Relaxed crystal structures

Ge (I-42d), relaxed in r2SCAN:
{"group": "I-42d", "cell": {"a": 7.91, "c": 3.733}, "sites": [["Ge", "4a", 0, 0, 0], ["Ge", "8d", 0.3647, 0.25, 0.125]]}
